Relaxed structures from a DFT study of a regular O atom near the interface of amorphous Al2O3 on amorphous InGaZn4O7

They can include metastable forms and reference structures, such as a clean host or a free molecule. Learned potentials proposed many of the starting structures, and made any amorphous part.

A reaction's end (Al52Ga11HIn11O155Zn44, charge +1), relaxed in r2SCAN:
274
Lattice="11 0 0 0 11 0 0 0 25.5228" pbc="T T T"
Zn 3.594 4.458 0.042
Al 3.616 1.37 0.062
O 8.524 7.695 0.145
Zn 0.54 1.329 0.23
O 5.641 4.123 0.153
Al 10.682 4.575 0.386
Zn 2.207 7.013 0.432
Zn 10.485 7.896 0.445
Zn 5.064 8.633 0.375
Ga 6.63 0.477 0.523
O 6.985 9.704 0.578
In 7.544 5.704 0.77
O 3.199 8.865 0.8
O 5.986 7.145 1.336
O 2.989 5.617 1.442
Zn 8.624 2.229 1.472
O 3.986 1.896 1.709
O 10.43 1.531 1.857
O 6.859 1.331 2.131
O 7.781 3.898 2.121
O 0.881 7.596 2.101
In 7.743 8.407 2.106
O 10.853 4.466 2.168
In 5.713 3.174 2.33
Zn 4.471 6.509 2.389
O 8.58 6.517 2.546
Zn 1.364 5.686 2.611
Zn 2.388 8.907 2.667
Zn 10.757 10.852 2.809
O 9.554 9.319 2.925
O 1.697 10.688 3.003
Ga 3.065 0.958 3.062
Zn 0.342 2.754 3.191
O 4.891 4.872 3.33
Zn 10.547 7.711 3.589
O 3.818 7.898 3.625
O 6.962 9.553 3.63
In 8.966 4.792 3.679
O 2.18 2.44 3.801
O 4.412 10.976 3.819
Zn 6.314 0.594 3.869
O 5.489 2.5 4.411
O 1.979 5.462 4.46
Zn 5.288 8.933 4.463
Ga 8.652 9.996 4.578
O 10.224 3.341 4.735
In 3.438 3.835 4.704
O 10.287 0.14 4.78
Zn 5.757 5.747 4.849
O 0.959 8.375 4.881
O 9.994 6.285 4.997
Zn 2.637 7.295 5.098
O 7.68 0.415 5.342
O 7.586 5.017 5.305
Zn 0.992 10.313 5.322
O 6.365 7.386 5.577
Zn 4.322 0.529 5.702
O 8.957 8.609 5.745
In 0.406 4.816 5.761
Zn 9.454 1.562 5.911
Ga 8.138 6.862 5.919
O 4.673 4.664 6.11
O 2.471 0.252 6.182
In 6.469 3.235 6.2
O 5.088 9.764 6.207
In 10.757 7.931 6.64
O 1.884 3.584 6.656
O 3.297 7.735 6.846
Zn 6.672 10.802 6.921
O 5.425 1.455 7.047
Zn 1.568 1.659 7.04
O 8.219 2.446 7.14
Zn 5.395 8.169 7.271
O 0.612 6.154 7.433
O 0.781 9.536 7.416
Zn 2.865 9.606 7.406
O 10.742 1.495 7.574
O 8.803 6.917 7.723
Zn 4.71 5.117 7.995
O 6.272 4.029 8.224
Zn 2.388 6.792 8.229
O 6.786 9.593 8.42
Zn 9.731 2.87 8.53
Ga 2.01 3.843 8.525
O 5.628 6.754 8.542
Zn 4.266 1.188 8.582
Zn 0.075 10.86 8.633
Zn 7.02 2.335 8.792
O 2.596 2.126 8.893
Zn 7.319 5.619 8.871
O 3.881 10.301 8.922
Zn 10.272 5.721 8.95
O 3.144 5.133 9.139
In 8.384 8.508 9.187
O 8.818 4.472 9.326
O 0.425 4.008 9.408
O 9.552 10.154 9.683
O 2.352 7.756 9.836
O 5.716 1.388 9.938
O 8.592 2.046 10.063
Zn 5.718 10.223 10.066
O 10.432 7.166 10.234
O 1.19 10.982 10.246
O 7.546 7.062 10.425
Zn 5.541 7.279 10.401
In 2.866 9.617 10.688
Ga 8.584 0.377 10.814
In 2.161 1.709 10.982
Ga 1.077 7.28 11.04
Ga 8.442 3.682 11.095
Zn 3.476 5.118 11.226
O 4.781 8.843 11.244
O 6.619 3.914 11.326
O 7.216 10.328 11.316
Ga 5.428 2.482 11.379
Zn 0.429 4.403 11.37
Zn 10.815 10.01 11.407
O 3.724 3.197 11.524
Zn 8.991 6.947 11.743
O 3.495 0.321 11.814
O 9.623 4.943 11.824
O 4.949 6.144 11.944
O 1.707 5.787 12.029
O 1.204 8.822 12.038
O 9.786 0.427 12.191
O 0.734 2.669 12.16
O 9.409 8.647 12.645
Zn 6.481 5.305 12.757
O 8.454 2.645 12.865
Zn 4.744 7.847 12.978
Zn 7.758 9.589 13.013
O 5.644 1.629 13.114
Ga 10.186 1.994 13.131
Al 4.13 0.542 13.414
O 8.009 6.23 13.597
Zn 0.021 8.588 13.68
Zn 9.673 5.277 13.777
O 3.013 7.54 13.863
Zn 4.305 3.28 14.021
Al 2 6.084 14.003
Ga 7.113 2.429 14.098
Zn 1.575 2.685 14.139
O 6.353 8.325 14.095
O 2.712 4.438 14.21
O 0.214 6.667 14.208
O 3.203 1.673 14.291
O 6.182 4.078 14.318
O 4.234 9.989 14.326
O 0.207 1.246 14.414
O 10.507 3.716 14.385
O 7.214 10.653 14.585
O 1.239 9.62 14.837
Al 2.864 8.924 14.93
Al 7.587 7.314 14.953
Al 5.799 9.765 15.23
Al 0.364 10.994 15.55
O 7.791 1.903 15.754
O 9.069 7.808 15.83
Al 8.129 0.195 15.962
Al 5.884 4.779 16.038
O 4.345 5.712 15.978
O 1.817 6.032 15.973
Al 0.165 6.719 16.036
O 9.706 10.419 15.953
O 4.577 3.263 16.139
Al 10.736 3.766 16.104
Al 2.955 4.449 16.113
O 1.478 3.264 16.246
O 6.844 6.372 16.227
O 5.317 0.175 16.543
O 10.092 5.413 16.58
O 3.189 8.419 16.582
O 6.398 8.919 16.678
O 7.37 4.152 16.988
Al 9.724 8.963 16.964
O 0.894 0.526 17.063
Al 4.817 1.8 17.088
O 0.325 8.193 17.071
O 9.834 2.857 17.248
Al 3.492 6.514 17.367
Al 1.595 2 17.511
Al 7.937 2.525 17.526
Al 8.514 5.391 17.503
O 7.728 0.052 17.718
Al 6.41 7.474 17.771
Al 1.917 8.659 17.815
O 3.266 1.547 17.929
O 3.053 4.749 17.897
Al 6.069 10.27 17.954
O 6.137 2.342 18.211
O 5.017 6.555 18.401
O 7.774 6.626 18.564
O 2.422 7.209 18.624
O 9.441 9.419 18.667
O 2.202 10.034 18.843
O 1.075 2.945 18.915
O 5.94 8.838 19.037
O 8.76 1.915 19.117
Al 10.172 3.081 19.097
O 9.151 4.59 19.087
Al 8.92 0.147 19.238
Al 3.299 0.358 19.241
O 5.057 0.127 19.331
Al 2.481 4.184 19.424
Al 5.719 3.122 19.72
O 3.914 3.144 20.069
O 6.444 4.727 20.091
O 1.14 5.284 20.075
Al 8.158 5.638 20.118
Al 5.168 5.969 20.054
O 0.696 8.397 20.147
Al 9.97 8.482 20.053
O 10.655 0.245 20.263
Al 2.011 6.967 20.329
Al 1.163 10.132 20.417
O 9.307 6.968 20.51
Al 4.968 8.713 20.509
O 3.564 5.622 20.649
O 7.731 10.808 20.558
O 2.416 0.436 20.79
Al 6.081 0.366 20.857
O 10.519 3.03 20.952
O 3.256 8.383 20.979
O 5.849 2.085 21.146
O 5.804 7.233 21.141
Al 0.609 4.325 21.42
O 9.504 9.173 21.644
Al 10.734 1.419 21.669
O 5.271 9.999 21.663
Al 4.16 2.654 21.819
O 2.226 3.728 22.055
O 1.808 6.656 22.146
O 8.378 5.569 22.161
Al 9.038 7.345 22.221
Al 8.382 10.468 22.223
O 0.933 10.065 22.369
O 9.232 1.109 22.534
Al 3.283 5.365 22.503
Al 2.325 0.326 22.586
O 3.928 1.166 22.775
O 4.69 4.079 22.798
Al 2.912 8.108 22.751
O 6.821 0.326 22.997
O 1.052 1.626 22.952
O 10.838 4.776 22.971
Al 5.868 7.399 22.976
O 7.59 7.984 22.97
H 7.309 5.79 23.115
O 4.173 6.882 23.163
O 10.432 7.502 23.312
O 7.585 3.358 23.386
Al 9.076 4.483 23.361
Al 10.614 9.324 23.408
Al 5.038 10.61 23.382
O 3.23 9.867 23.501
Al 7.904 1.628 23.57
Al 0.831 6.366 23.686
Al 1.663 3.274 23.802
O 6.56 5.863 23.829
Al 6.033 4.159 23.929
O 8.949 9.938 23.904
O 2.283 5.105 24.084
O 5.721 8.906 24.088
O 1.917 7.878 24.255
Al 7.683 8.879 24.563
O 3.074 2.787 24.784
Al 2.11 9.592 25.038
O 5.042 0.443 25.084
O 0.408 3.166 25.132
O 9.064 4.711 25.139
O 0.282 9.557 25.121
O 8.002 1.465 25.297
O 0.328 6.139 25.444
O 2.172 0.352 25.509

A reaction's end (Al52Ga11HIn11O155Zn44, charge +1), relaxed in HSE06:
274
Lattice="11 0 0 0 11 0 0 0 25.5228" pbc="T T T"
Al 3.616 1.344 0.033
Zn 3.528 4.368 0.065
Zn 0.554 1.33 0.203
O 5.526 3.916 0.152
O 8.581 7.747 0.2
Al 10.713 4.582 0.332
Zn 2.24 6.991 0.373
Zn 10.55 7.928 0.449
Zn 5.088 8.697 0.356
Ga 6.64 0.493 0.497
O 6.97 9.708 0.564
In 7.734 5.783 0.842
O 3.209 8.847 0.757
O 6.012 7.114 1.273
O 2.999 5.616 1.421
Zn 8.637 2.245 1.453
O 3.974 1.875 1.681
O 10.45 1.548 1.843
O 6.872 1.353 2.101
O 7.816 3.954 2.101
O 10.872 4.486 2.115
O 0.875 7.609 2.098
In 7.764 8.466 2.106
In 5.728 3.191 2.273
Zn 4.486 6.522 2.36
Zn 1.368 5.71 2.587
O 8.618 6.586 2.628
Zn 2.387 8.917 2.621
Zn 10.774 10.888 2.833
O 9.551 9.365 2.924
Ga 3.067 0.968 3.044
O 1.712 10.699 2.967
Zn 0.357 2.794 3.16
O 4.906 4.885 3.296
Zn 10.524 7.729 3.589
O 3.82 7.909 3.599
O 6.954 9.572 3.614
In 8.975 4.803 3.711
O 4.414 0.025 3.839
O 2.203 2.464 3.782
Zn 6.31 0.649 3.867
O 5.563 2.554 4.36
O 1.993 5.465 4.443
Zn 5.296 8.938 4.454
In 3.464 3.86 4.64
Ga 8.643 10.007 4.575
O 10.246 3.372 4.708
O 10.274 0.146 4.794
Zn 5.769 5.722 4.843
O 0.938 8.372 4.891
O 10.017 6.268 5.015
Zn 2.63 7.324 5.08
O 7.673 0.409 5.345
O 7.596 5.032 5.312
Zn 0.938 10.29 5.383
O 6.344 7.377 5.566
Zn 4.256 0.471 5.727
O 8.959 8.585 5.691
In 0.435 4.822 5.751
Zn 9.433 1.543 5.942
Ga 8.114 6.872 5.915
O 4.662 4.642 6.087
O 2.416 0.23 6.226
In 6.45 3.216 6.201
O 5.09 9.749 6.198
In 10.729 7.892 6.63
O 1.851 3.59 6.686
O 3.26 7.739 6.852
Zn 6.634 10.815 6.917
O 5.374 1.459 7.017
Zn 1.548 1.675 7.064
O 8.191 2.442 7.145
Zn 5.351 8.155 7.258
O 0.59 6.143 7.44
O 0.715 9.501 7.429
Zn 2.794 9.589 7.46
O 10.719 1.481 7.594
O 8.785 6.955 7.714
Zn 4.701 5.121 7.978
O 6.266 4.042 8.2
Zn 2.356 6.788 8.242
O 6.771 9.629 8.436
Ga 1.992 3.847 8.547
O 5.622 6.757 8.541
Zn 4.251 1.191 8.587
Zn 9.718 2.862 8.553
Zn 0.049 10.842 8.654
Zn 7.012 2.373 8.819
O 2.577 2.131 8.912
Zn 7.316 5.627 8.863
O 3.852 10.308 8.93
Zn 10.271 5.716 8.982
O 3.139 5.133 9.129
In 8.344 8.525 9.167
O 8.804 4.473 9.338
O 0.415 4.01 9.436
O 9.522 10.139 9.699
O 2.343 7.77 9.841
O 5.7 1.406 9.938
O 8.579 2.05 10.082
Zn 5.711 10.241 10.089
O 10.457 7.14 10.272
O 1.184 10.972 10.254
O 7.552 7.086 10.415
Zn 5.541 7.279 10.406
In 2.86 9.621 10.701
Ga 8.581 0.38 10.829
In 2.151 1.696 10.991
Ga 8.437 3.681 11.116
Ga 1.098 7.277 11.066
Zn 3.482 5.107 11.246
O 4.771 8.845 11.241
O 7.201 10.367 11.349
Ga 5.415 2.475 11.397
O 6.617 3.898 11.351
Zn 0.423 4.403 11.404
Zn 10.801 9.985 11.412
O 3.715 3.186 11.514
Zn 8.995 6.959 11.74
O 3.486 0.322 11.825
O 9.611 4.937 11.844
O 4.956 6.147 11.949
O 1.718 5.783 12.048
O 1.211 8.821 12.051
O 9.8 0.434 12.181
O 0.738 2.658 12.169
O 9.419 8.656 12.654
Zn 6.477 5.298 12.78
O 8.462 2.638 12.89
Zn 4.738 7.854 12.981
Zn 7.76 9.589 13.024
O 5.636 1.633 13.131
Ga 10.192 1.983 13.136
Al 4.122 0.543 13.423
O 8.005 6.24 13.611
Zn 0.032 8.583 13.698
Zn 9.67 5.287 13.798
O 3.014 7.544 13.884
Al 2.013 6.084 14.034
Ga 7.116 2.422 14.114
Zn 4.307 3.266 14.068
O 6.351 8.333 14.098
Zn 1.57 2.691 14.157
O 2.722 4.44 14.233
O 0.229 6.67 14.236
O 3.195 1.67 14.295
O 6.184 4.068 14.337
O 4.231 9.993 14.337
O 0.195 1.253 14.436
O 10.529 3.734 14.396
O 7.218 10.65 14.602
Al 2.861 8.931 14.946
O 1.242 9.634 14.854
Al 7.572 7.319 14.968
Al 5.799 9.766 15.236
Al 0.365 0.005 15.57
O 7.793 1.894 15.769
O 9.042 7.824 15.845
Al 8.126 0.187 15.979
O 4.346 5.7 15.998
O 1.83 6.029 15.997
O 9.71 10.424 15.969
Al 10.751 3.78 16.111
Al 2.964 4.445 16.138
Al 5.889 4.778 16.052
Al 0.185 6.714 16.058
O 4.583 3.255 16.16
O 6.823 6.374 16.23
O 1.487 3.271 16.262
O 5.325 0.173 16.548
O 10.098 5.424 16.592
O 3.181 8.418 16.592
O 6.371 8.908 16.682
O 7.38 4.158 16.986
Al 9.721 8.964 16.97
O 0.895 0.546 17.075
Al 4.828 1.79 17.102
O 0.321 8.192 17.072
O 9.841 2.88 17.248
Al 3.488 6.511 17.376
Al 1.606 2.01 17.524
Al 7.951 2.537 17.523
Al 8.53 5.377 17.531
O 7.729 0.021 17.725
Al 6.414 7.464 17.774
Al 1.91 8.654 17.819
O 3.273 1.54 17.935
O 3.065 4.743 17.919
Al 6.073 10.255 17.951
O 6.152 2.336 18.211
O 5.005 6.582 18.414
O 7.766 6.604 18.571
O 2.406 7.202 18.621
O 9.46 9.422 18.673
O 2.195 10.03 18.838
O 1.082 2.95 18.923
O 5.974 8.835 19.047
O 8.78 1.901 19.089
Al 10.181 3.079 19.093
O 9.15 4.578 19.096
Al 8.926 0.139 19.228
Al 3.3 0.342 19.234
O 5.058 0.117 19.32
Al 2.491 4.187 19.451
Al 5.718 3.117 19.71
Al 5.173 5.96 20.047
O 3.921 3.13 20.082
O 6.429 4.713 20.061
O 1.14 5.29 20.073
Al 8.161 5.62 20.145
Al 9.976 8.491 20.065
O 0.702 8.402 20.157
O 10.654 0.24 20.267
Al 2.012 6.963 20.323
Al 1.162 10.135 20.414
O 9.316 6.976 20.484
Al 4.998 8.695 20.506
O 3.57 5.605 20.641
O 7.744 10.824 20.554
O 2.424 0.422 20.779
Al 6.089 0.361 20.833
O 10.522 3.026 20.94
O 3.288 8.363 20.962
O 5.869 2.079 21.133
O 5.833 7.215 21.141
Al 0.585 4.339 21.41
O 9.479 9.169 21.65
O 5.302 9.992 21.647
Al 10.74 1.422 21.657
Al 4.206 2.642 21.817
O 2.206 3.746 22.038
O 8.341 5.532 22.06
O 1.83 6.647 22.133
Al 9.024 7.278 22.201
Al 8.396 10.502 22.216
O 0.933 10.067 22.356
O 9.239 1.129 22.536
Al 3.278 5.349 22.49
Al 2.333 0.32 22.569
Al 2.945 8.091 22.726
O 3.944 1.155 22.756
O 4.711 4.078 22.801
O 1.06 1.62 22.92
O 6.831 0.344 22.99
O 10.806 4.798 22.953
Al 5.919 7.353 22.96
O 4.203 6.861 23.142
O 7.626 7.853 23.058
Al 9.008 4.557 23.324
O 10.434 7.484 23.273
O 7.564 3.384 23.421
Al 10.602 9.301 23.363
Al 5.057 10.601 23.358
O 3.248 9.855 23.468
Al 7.907 1.651 23.56
Al 0.83 6.362 23.653
Al 1.648 3.259 23.759
O 8.936 9.929 23.884
Al 6.02 4.126 23.978
O 2.284 5.092 24.073
O 5.752 8.894 24.052
O 6.352 5.913 24.23
O 1.935 7.872 24.215
Al 7.699 8.861 24.56
O 3.022 2.735 24.751
H 5.713 6.139 24.926
Al 2.115 9.579 24.989
O 5.047 0.415 25.071
O 0.397 3.159 25.09
O 9.083 4.758 25.112
O 0.291 9.546 25.067
O 8.018 1.466 25.281
O 0.351 6.155 25.418
O 2.174 0.325 25.477

A reaction's end (Al52Ga11HIn11O155Zn44, charge +1), relaxed in HSE06:
274
Lattice="11 0 0 0 11 0 0 0 25.5228" pbc="T T T"
Al 3.609 1.319 0.025
Zn 3.546 4.343 0.06
H 5.423 6.577 0.145
Zn 0.554 1.329 0.189
O 5.527 3.884 0.176
O 8.563 7.73 0.208
Al 10.697 4.577 0.324
Zn 2.258 6.956 0.341
Zn 4.992 8.906 0.293
Zn 10.551 7.91 0.4
Ga 6.641 0.461 0.502
O 6.932 9.657 0.597
In 7.602 5.717 0.655
O 3.141 8.86 0.76
O 5.615 7.033 0.987
Zn 8.641 2.21 1.441
O 2.914 5.555 1.421
O 3.967 1.85 1.674
O 10.461 1.54 1.842
O 6.867 1.31 2.105
O 7.818 3.879 2.055
O 10.793 4.513 2.12
O 0.862 7.614 2.116
In 7.874 8.493 2.103
In 5.738 3.169 2.265
Zn 4.331 6.482 2.402
Zn 1.307 5.71 2.583
O 8.062 6.487 2.57
Zn 2.389 8.928 2.616
Zn 10.79 10.906 2.843
O 9.607 9.341 2.955
O 1.718 10.698 3.018
Ga 3.071 0.977 3.056
Zn 0.333 2.809 3.161
O 4.903 4.881 3.286
In 8.91 4.823 3.623
O 3.827 7.923 3.606
O 6.995 9.566 3.605
Zn 10.654 7.803 3.674
O 4.42 0.025 3.842
O 2.193 2.481 3.773
Zn 6.313 0.648 3.875
O 5.568 2.557 4.357
O 1.984 5.493 4.433
Zn 5.339 8.929 4.458
In 3.452 3.878 4.64
Ga 8.654 10.021 4.598
O 10.215 3.389 4.698
O 10.279 0.159 4.797
Zn 5.807 5.723 4.804
O 9.982 6.291 4.858
O 0.982 8.399 4.982
Zn 2.659 7.328 5.107
O 7.616 5.026 5.318
O 7.676 0.418 5.351
Zn 0.962 10.334 5.389
O 6.362 7.379 5.564
Zn 4.273 0.472 5.73
In 0.398 4.851 5.708
O 8.985 8.596 5.702
Zn 9.44 1.588 5.926
Ga 8.135 6.874 5.893
O 4.668 4.667 6.066
O 2.435 0.257 6.239
In 6.452 3.23 6.197
O 5.117 9.754 6.192
O 1.832 3.623 6.665
In 10.727 7.954 6.706
O 3.282 7.756 6.872
Zn 6.644 10.83 6.931
O 5.382 1.467 7.022
Zn 1.551 1.704 7.054
O 8.187 2.45 7.148
Zn 5.375 8.166 7.265
O 0.572 6.16 7.397
O 0.731 9.552 7.465
Zn 2.798 9.605 7.478
O 10.722 1.51 7.587
O 8.816 6.971 7.699
Zn 4.696 5.137 7.959
O 6.25 4.043 8.198
Zn 2.354 6.793 8.236
O 6.774 9.624 8.437
Zn 9.708 2.878 8.548
Ga 1.981 3.866 8.529
O 5.628 6.759 8.544
Zn 4.25 1.212 8.589
Zn 0.048 10.894 8.676
Zn 7.008 2.38 8.818
O 2.571 2.153 8.903
Zn 7.298 5.622 8.878
O 3.858 10.326 8.94
Zn 10.258 5.726 8.97
O 3.133 5.147 9.114
In 8.348 8.532 9.187
O 8.793 4.483 9.339
O 0.407 4.038 9.422
O 9.524 10.155 9.7
O 2.323 7.79 9.825
O 5.703 1.411 9.941
O 8.578 2.058 10.083
Zn 5.705 10.248 10.092
O 10.448 7.154 10.257
O 1.185 10.993 10.27
O 7.551 7.087 10.418
Zn 5.54 7.283 10.409
In 2.856 9.63 10.705
Ga 8.575 0.388 10.833
In 2.163 1.711 10.993
Ga 8.436 3.686 11.122
Ga 1.09 7.285 11.058
Zn 3.48 5.113 11.247
O 4.764 8.845 11.241
O 7.204 10.356 11.343
Ga 5.418 2.48 11.401
O 6.616 3.906 11.351
Zn 0.423 4.41 11.396
Zn 10.8 9.999 11.423
O 3.718 3.193 11.502
Zn 8.994 6.958 11.746
O 3.498 0.329 11.822
O 9.613 4.945 11.843
O 4.956 6.15 11.949
O 1.716 5.792 12.038
O 1.209 8.826 12.048
O 9.79 0.442 12.189
O 0.737 2.668 12.162
O 9.423 8.658 12.65
Zn 6.476 5.302 12.786
O 8.464 2.648 12.891
Zn 4.737 7.857 12.985
Zn 7.761 9.586 13.027
O 5.644 1.632 13.131
Ga 10.196 1.993 13.14
Al 4.129 0.541 13.423
O 8.007 6.241 13.614
Zn 0.034 8.582 13.701
Zn 9.673 5.287 13.803
O 3.014 7.543 13.887
Al 2.016 6.083 14.039
Ga 7.12 2.424 14.119
Zn 4.313 3.264 14.083
O 6.35 8.329 14.1
Zn 1.576 2.691 14.158
O 2.728 4.44 14.231
O 0.232 6.67 14.237
O 3.2 1.671 14.288
O 6.186 4.068 14.34
O 4.232 9.989 14.336
O 0.206 1.249 14.426
O 10.533 3.73 14.395
O 7.221 10.638 14.607
O 1.245 9.632 14.852
Al 7.57 7.317 14.975
Al 2.863 8.928 14.952
Al 5.797 9.762 15.244
Al 0.37 0.005 15.568
O 7.801 1.886 15.768
O 9.036 7.829 15.849
Al 8.13 0.179 15.983
O 4.348 5.694 16.012
O 1.831 6.018 15.996
O 9.718 10.423 15.967
Al 10.759 3.776 16.111
Al 2.965 4.442 16.146
Al 5.893 4.774 16.058
Al 0.193 6.71 16.061
O 4.59 3.248 16.164
O 6.821 6.369 16.233
O 1.494 3.266 16.261
O 5.333 0.165 16.543
O 10.101 5.42 16.582
O 3.183 8.415 16.597
O 6.351 8.892 16.691
O 7.391 4.152 16.977
Al 9.728 8.964 16.972
O 0.904 0.544 17.071
Al 4.837 1.779 17.108
O 0.327 8.188 17.073
O 9.85 2.874 17.244
Al 3.5 6.498 17.399
Al 1.614 2.007 17.529
Al 7.961 2.536 17.521
Al 8.539 5.37 17.528
O 7.733 10.998 17.725
Al 6.416 7.453 17.788
Al 1.916 8.648 17.826
O 3.28 1.533 17.936
O 3.068 4.732 17.929
Al 6.074 10.236 17.956
O 6.165 2.332 18.206
O 5.012 6.569 18.436
O 7.773 6.592 18.567
O 2.408 7.194 18.627
O 9.479 9.423 18.675
O 2.198 10.027 18.843
O 1.089 2.942 18.928
O 8.787 1.891 19.082
Al 10.191 3.069 19.094
O 9.164 4.571 19.086
O 5.991 8.821 19.071
Al 8.934 0.131 19.229
Al 3.31 0.335 19.237
O 5.071 0.123 19.293
Al 2.506 4.181 19.472
Al 5.728 3.099 19.711
O 3.934 3.107 20.096
O 6.442 4.691 20.052
O 1.141 5.282 20.077
Al 8.175 5.613 20.136
Al 5.185 5.932 20.069
Al 9.992 8.499 20.072
O 0.718 8.4 20.171
O 10.664 0.237 20.269
Al 2.023 6.951 20.331
Al 1.171 10.136 20.42
O 9.317 6.989 20.47
Al 5.037 8.641 20.549
O 3.573 5.576 20.642
O 7.752 10.812 20.555
Al 6.094 0.345 20.802
O 2.442 0.412 20.788
O 10.521 3.014 20.942
O 3.315 8.325 20.974
O 5.886 2.057 21.131
O 5.851 7.159 21.186
Al 0.582 4.329 21.413
O 5.3 9.996 21.625
Al 10.737 1.412 21.666
O 9.496 9.176 21.66
Al 4.24 2.624 21.833
O 2.202 3.741 22.043
O 8.375 5.507 22.016
O 1.84 6.628 22.138
Al 9.028 7.255 22.191
Al 8.384 10.489 22.225
O 0.933 10.075 22.367
O 9.236 1.111 22.543
Al 3.284 5.323 22.501
Al 2.339 0.315 22.576
Al 2.975 8.057 22.736
O 3.958 1.138 22.775
O 4.715 4.065 22.813
O 1.06 1.617 22.928
O 6.825 0.327 23.003
O 10.805 4.785 22.957
O 7.642 7.843 23.046
Al 5.963 7.208 23.054
O 4.209 6.817 23.17
Al 8.983 4.538 23.309
O 10.435 7.473 23.268
Al 10.584 9.296 23.342
Al 5.067 10.578 23.332
O 7.557 3.361 23.42
O 3.255 9.831 23.468
Al 7.896 1.639 23.56
Al 0.824 6.342 23.642
Al 1.649 3.255 23.763
O 8.919 9.914 23.896
Al 6.032 4.189 23.995
O 5.768 8.878 24.036
O 2.282 5.079 24.086
O 1.93 7.86 24.21
O 6.471 5.869 24.255
Al 7.677 8.836 24.545
O 3.027 2.713 24.744
Al 2.079 9.569 24.965
O 5.028 0.334 25.1
O 0.415 3.159 25.112
O 9.096 4.726 25.088
O 0.266 9.535 25.054
O 8.017 1.42 25.281
O 0.346 6.15 25.42
O 2.158 0.312 25.457
